Relaxed structures from a DFT study of one Mg atom on free-standing graphene with a divacancy

They can include metastable forms and reference structures, such as a clean host or a free molecule. Learned potentials proposed many of the starting structures, and made any amorphous part.

A slab (C70Mg), relaxed in r2SCAN+rVV10:
71
Lattice="14.7285 0 0 -7.3642 12.7552 0 0 0 14" pbc="T T F"
C 1.7 1.523 6.19
C 0.466 2.235 6.189
C 2.962 2.337 6.219
C 0.54 3.735 6.218
C 3.002 3.795 6.199
C 1.783 4.498 6.198
C 4.243 4.573 6.211
C 1.837 5.962 6.21
C 4.289 6.027 6.199
C 6.732 6.068 6.25
C 0.63 6.688 6.249
C 3.072 6.729 6.199
C 5.525 6.793 6.211
C 3.119 8.183 6.21
C 5.578 8.257 6.198
C 1.887 8.865 6.249
C 4.36 8.961 6.198
C 6.821 9.021 6.218
C 4.4 10.419 6.218
C 6.895 10.521 6.189
C 5.661 11.233 6.189
C 1.766 0.028 6.292
C 4.29 0.302 6.332
C 6.743 0.349 6.336
C 9.19 0.386 6.344
C 11.629 0.456 6.341
C -0.862 1.544 6.29
C 4.238 1.714 6.277
C 6.699 1.772 6.321
C 5.462 2.463 6.283
C 7.912 2.504 6.333
C 12.784 2.455 6.341
C -1.885 3.868 6.329
C 5.475 3.891 6.251
C 7.923 3.929 6.316
C -0.637 4.529 6.275
C 6.702 4.634 6.271
C 9.151 4.65 6.333
C 11.625 4.603 6.343
C -3.072 6.015 6.334
C -0.6 5.963 6.281
C 9.179 6.067 6.32
C -1.818 6.689 6.32
C 10.433 6.74 6.335
C 7.962 6.793 6.282
C -1.79 8.106 6.334
C 0.66 8.122 6.271
C -4.263 8.152 6.345
C 7.998 8.227 6.276
C -0.561 8.827 6.316
C 9.247 8.888 6.33
C -5.422 10.3 6.342
C -0.551 10.251 6.334
C 1.899 10.293 6.281
C 0.662 10.984 6.32
C 3.123 11.041 6.275
C 8.223 11.211 6.291
C -4.268 12.3 6.343
C -1.828 12.37 6.346
C 0.618 12.407 6.335
C 3.071 12.453 6.329
C 5.596 12.729 6.291
C 9.135 1.804 6.354
C 11.534 1.843 6.353
C 10.335 2.536 6.361
C 10.369 3.941 6.353
C -3.007 8.814 6.355
C -2.973 10.22 6.363
C -4.173 10.912 6.354
C -1.773 10.952 6.356
Mg 0 0 7.811

A slab (C70Mg, net moment 1 μB), relaxed in r2SCAN+rVV10:
71
Lattice="14.7285 0 0 -7.3642 12.7552 0 0 0 14" pbc="T T F"
C 12.989 0.014 0.024
C 4.29 0.294 0.011
C 6.745 0.345 0.021
C 9.19 0.386 0.033
C 11.631 0.458 0.027
C 1.686 1.467 0.002
C 13.846 1.497 0.024
C 4.234 1.704 0.007
C 6.696 1.77 0.02
C 9.128 1.805 0.036
C 11.522 1.85 0.04
C 0.455 2.194 0.009
C 2.951 2.312 0.002
C 5.459 2.458 0.011
C 7.907 2.504 0.028
C 10.323 2.543 0.044
C 12.783 2.452 0.027
C 0.538 3.701 0.012
C 2.997 3.776 0.002
C -1.887 3.868 0.033
C 5.471 3.886 0.007
C 7.919 3.93 0.024
C 10.364 3.946 0.037
C -0.634 4.516 0.022
C 1.782 4.479 0.006
C 4.24 4.565 0.002
C 6.7 4.634 0.012
C 11.624 4.602 0.034
C 9.148 4.654 0.028
C 1.839 5.95 0.008
C -3.069 6.014 0.028
C -0.595 5.953 0.021
C 4.292 6.024 0.001
C 6.734 6.072 0.008
C 9.179 6.07 0.021
C -1.812 6.681 0.024
C 0.636 6.678 0.015
C 3.078 6.726 0.004
C 10.437 6.74 0.023
C 5.53 6.799 0.002
C 7.964 6.797 0.012
C -1.784 8.099 0.022
C 0.668 8.117 0.017
C -4.257 8.152 0.018
C 3.131 8.186 0.008
C 8.005 8.235 0.008
C 5.591 8.27 0.002
C -2.999 8.806 0.02
C -0.552 8.821 0.02
C 1.898 8.864 0.014
C 9.254 8.892 0.012
C 4.375 8.971 0.006
C 6.837 9.042 0.003
C -2.967 10.216 0.017
C -0.543 10.249 0.021
C -5.418 10.303 0.011
C 1.91 10.292 0.02
C 4.427 10.438 0.012
C 6.936 10.56 0.003
C -4.158 10.903 0.013
C -1.763 10.948 0.019
C 0.671 10.982 0.023
C 3.135 11.045 0.021
C -6.471 11.246 0.007
C 5.691 11.263 0.009
C -4.269 12.295 0.011
C -1.825 12.365 0.017
C 0.621 12.405 0.026
C 3.07 12.454 0.031
C -5.612 12.735 0.007
Mg 12.829 1.095 2.103

A slab (C70Mg), relaxed in r2SCAN+rVV10:
71
Lattice="14.7285 0 0 -7.3642 12.7552 0 0 0 14" pbc="T T F"
C 5.533 2.484 6.445
C 3.076 3.909 6.442
C 5.529 3.895 6.406
C 7.982 3.894 6.44
C 1.845 4.62 6.443
C 4.299 4.608 6.394
C 6.758 4.601 6.404
C -0.618 6.035 6.45
C 1.839 6.028 6.393
C 4.294 6.023 6.371
C 6.755 6.018 6.4
C 0.607 6.737 6.406
C 3.067 6.731 6.369
C 5.522 6.726 6.382
C 7.979 6.72 6.437
C 3.062 8.147 6.378
C 5.516 8.135 6.416
C 0.603 8.155 6.4
C 4.285 8.846 6.413
C -0.621 8.862 6.436
C 1.832 8.86 6.392
C 1.828 10.272 6.425
C 0.604 10.984 6.44
C 6.753 0.355 6.464
C 9.2 0.353 6.498
C 4.305 1.777 6.513
C 6.758 1.772 6.45
C 9.208 1.766 6.507
C 3.087 2.496 6.529
C 7.985 2.476 6.457
C 0.616 3.923 6.531
C 10.438 3.897 6.519
C -0.616 4.619 6.518
C 9.212 4.601 6.463
C 11.658 4.611 6.52
C -3.071 6.027 6.476
C 9.208 6.016 6.454
C -1.846 6.74 6.458
C 10.432 6.729 6.472
C -4.296 8.145 6.51
C 7.977 8.137 6.493
C -1.85 8.155 6.461
C 6.746 8.832 6.496
C -3.077 8.859 6.513
C -0.624 10.279 6.453
C 4.274 10.26 6.49
C -1.846 10.99 6.511
C 3.057 10.979 6.482
C -1.838 12.403 6.51
C 0.609 12.401 6.458
C 3.056 12.395 6.548
C 4.306 0.361 6.573
C 10.445 2.473 6.566
C -1.842 3.911 6.58
C 9.204 8.845 6.558
C 6.748 10.243 6.642
C -3.083 10.283 6.565
C 5.494 10.967 6.64
C 11.652 0.339 6.686
C 1.868 1.789 6.691
C 11.658 1.772 6.679
C 0.613 2.514 6.692
C 12.896 2.495 6.715
C -5.535 10.261 6.69
C -4.296 10.984 6.679
C -4.289 12.417 6.713
C 7.965 10.897 6.805
C 5.452 12.348 6.803
C 1.913 0.408 6.854
C -0.605 1.862 6.855
Mg 7.357 12.746 7.631
